Relaxed point defects in Ba3B2N4 (P212121)

Each is one defect in a periodic cell, named by the atoms that it adds and removes. Nearby atoms may have rearranged, and its site needn't be the most stable one. Unless it was free, the lattice is the bulk crystal's, which may come from another functional.

One N vacancy (B24Ba36N47, net moment 1 μB), relaxed in r2SCAN:
107
Lattice="0 -11.0632 0 -12.7813 -22.1264 0 0 -22.1264 -14.7948" pbc="T T T"
N -0.302 -23.253 -14.775
N -8.816 -45.372 -14.745
N -4.559 -34.319 -14.736
B -12.38 -44.282 -14.482
B -8.113 -44.263 -14.49
B -3.862 -33.211 -14.474
N -11.878 -43.062 -14.207
N -7.593 -43.047 -14.228
N -3.361 -31.986 -14.217
Ba -11.813 -51.528 -13.427
Ba -7.559 -40.451 -13.421
Ba -3.309 -29.382 -13.411
Ba -8.93 -36.653 -13.121
Ba -4.672 -36.651 -13.12
Ba -0.421 -25.59 -13.121
Ba -10.004 -43.854 -12.276
Ba -5.756 -32.794 -12.277
Ba -1.485 -21.727 -12.261
N -9.134 -39.088 -11.58
N -4.88 -28.027 -11.578
N -0.615 -28.033 -11.597
B -9.648 -40.287 -11.268
B -5.394 -29.224 -11.263
B -1.127 -29.229 -11.272
N -11.034 -35.916 -11.235
N -6.781 -35.919 -11.225
N -2.505 -24.85 -11.223
N -10.258 -41.448 -11.006
N -5.998 -30.388 -10.999
N -1.738 -30.387 -10.996
B -11.644 -45.829 -10.93
B -7.387 -34.766 -10.921
B -3.123 -23.703 -10.921
N -12.141 -44.634 -10.579
N -7.879 -33.569 -10.572
N -3.626 -22.508 -10.578
Ba -11.272 -38.294 -9.923
Ba -7.013 -27.229 -9.912
Ba -2.746 -27.231 -9.919
Ba -12.355 -42.164 -9.095
Ba -8.107 -31.108 -9.103
Ba -3.86 -31.115 -9.133
Ba -9.491 -34.889 -8.764
Ba -5.237 -23.813 -8.757
Ba -0.963 -23.822 -8.76
N -9.419 -37.476 -7.933
N -5.161 -26.395 -7.909
N -0.897 -15.35 -7.926
B -8.921 -27.643 -7.698
B -4.651 -27.623 -7.697
B -0.383 -16.576 -7.701
N -12.486 -39.829 -7.466
N -8.242 -28.767 -7.455
N -3.963 -28.75 -7.486
N -10.347 -32.058 -7.36
N -1.872 -20.989 -7.362
N -6.112 -32.066 -7.346
B -11.052 -33.162 -7.1
B -6.818 -33.167 -7.079
B -2.56 -22.104 -7.104
N -3.062 -23.331 -6.861
N -11.564 -34.383 -6.849
N -7.333 -23.324 -6.824
Ba -11.623 -36.972 -5.994
Ba -7.36 -25.911 -6.004
Ba -3.065 -14.83 -5.988
Ba -1.861 -18.618 -5.862
Ba -10.205 -29.731 -5.73
Ba -6.001 -29.721 -5.734
Ba -9.201 -33.565 -4.867
Ba -4.913 -22.517 -4.873
Ba -0.655 -11.398 -4.88
N -10.037 -27.303 -4.178
N -5.774 -27.289 -4.189
N -1.447 -16.267 -4.185
N -8.084 -30.461 -3.857
B -9.542 -26.098 -3.864
N -3.861 -19.395 -3.874
B -0.966 -15.057 -3.851
B -5.26 -15.03 -3.873
N -8.963 -24.917 -3.612
N -4.652 -13.866 -3.614
N -0.422 -13.855 -3.618
B -11.835 -31.336 -3.472
B -7.508 -20.561 -3.54
B -3.265 -20.545 -3.537
N -11.378 -32.568 -3.297
N -7.042 -21.765 -3.176
N -2.816 -10.687 -3.152
Ba -12.106 -28.18 -2.486
Ba -7.886 -28.096 -2.52
Ba -3.619 -17.03 -2.535
Ba -11.092 -24.239 -1.697
Ba -6.821 -24.214 -1.697
Ba -2.56 -13.154 -1.709
Ba -9.688 -20.422 -1.387
Ba -5.423 -20.438 -1.374
Ba -1.211 -9.382 -1.305
N -9.71 -17.81 -0.498
N -5.474 -17.845 -0.548
N -1.239 -6.775 -0.549
B -10.238 -27.649 -0.308
B -5.977 -16.615 -0.316
B -1.741 -5.546 -0.31
N -10.952 -26.534 -0.118
N -6.667 -15.496 -0.079
N -2.431 -4.432 -0.058
